Relaxed point defects in Cu6MgO8 (Fm-3m)

Each is one defect in a periodic cell, named by the atoms that it adds and removes. Nearby atoms may have rearranged, and its site needn't be the most stable one. Unless it was free, the lattice is the bulk crystal's, which may come from another functional.

One O vacancy (Cu36Mg6O47, net moment 10.6 μB), relaxed in r2SCAN:
89
Lattice="-4.4737 -4.4737 8.9902 0 0 17.9805 -17.9798 -4.3886 13.4853" pbc="T T T"
O -3.196 -1.297 5.682
Cu -4.507 -2.163 6.715
O -3.249 -3.218 7.667
O -5.777 -3.137 7.709
O -1.271 -1.247 7.669
Cu -6.76 -2.217 9.001
Cu -2.247 -2.246 8.965
Mg -0.016 -0.016 8.96
O -5.754 -3.204 10.228
O -12.205 -3.171 10.35
Cu -6.681 -4.504 11.195
Cu -4.491 -2.236 11.234
Cu -11.193 -4.44 11.32
Cu -8.995 -2.229 11.321
O -7.679 -3.278 12.17
O -3.234 -1.253 12.217
O -10.22 -3.212 12.44
Mg -8.868 -4.563 13.388
Cu -6.8 -2.235 13.492
Cu -2.26 -2.225 13.498
O -10.21 -5.499 14.744
O -7.922 -3.224 14.731
O -3.252 -1.219 14.751
Cu -6.791 -4.453 15.7
Cu -15.726 -4.402 15.745
Cu -11.239 -4.357 15.738
Cu -9.066 -2.215 15.736
Cu -4.529 -2.209 15.722
Cu -13.478 -6.659 15.769
O -14.742 -5.662 16.737
O -12.239 -3.156 16.701
O -5.811 -3.184 16.7
O -3.25 -3.213 16.667
O -1.259 -1.218 16.666
O -12.22 -5.717 16.765
Cu -15.707 -6.655 18.041
Mg -13.488 -4.433 18.018
Cu -6.732 -2.2 17.987
O -5.748 -3.206 19.216
O -14.732 -5.674 19.345
O -12.203 -5.74 19.272
O -12.239 -3.192 19.29
Cu -17.965 -6.63 20.235
Cu -11.231 -4.46 20.248
Cu -6.72 -4.468 20.226
Cu -15.756 -4.4 20.239
Cu -4.447 -2.276 20.186
Cu -8.966 -2.205 20.246
O -3.147 -1.33 21.143
O -16.717 -5.658 21.208
O -10.239 -5.733 21.204
O -10.247 -3.182 21.221
O -7.694 -3.189 21.211
Mg -8.983 -4.444 22.479
Cu -6.72 -2.154 22.492
Cu -15.712 -6.69 22.568
O -19.231 -5.66 23.749
O -21.2 -7.622 23.753
O -16.698 -5.716 23.765
O -10.29 -5.701 23.762
O -10.263 -3.163 23.762
O -7.728 -3.136 23.773
Cu -17.984 -6.655 24.73
Cu -15.712 -4.44 24.715
Cu -6.744 -4.421 24.718
Cu -11.227 -4.429 24.756
O -19.249 -7.598 25.724
O -14.747 -5.711 25.69
O -12.176 -5.691 25.743
O -12.2 -3.164 25.729
Cu -15.721 -6.672 26.998
Mg -13.447 -4.439 27
O -19.262 -7.609 28.25
O -14.709 -5.685 28.272
O -12.157 -5.707 28.26
Cu -17.974 -6.642 29.223
Cu -15.724 -4.411 29.218
O -10.149 -5.755 30.158
O -16.692 -5.683 30.21
Cu -20.205 -6.634 31.433
Cu -15.702 -6.664 31.469
O -21.171 -7.663 32.713
O -19.187 -5.671 32.718
O -16.665 -5.68 32.733
Cu -17.932 -6.661 33.713
O -19.198 -7.659 34.683
Cu -20.173 -6.674 35.931
O -19.208 -7.618 37.226
Mg -22.442 -8.859 40.43
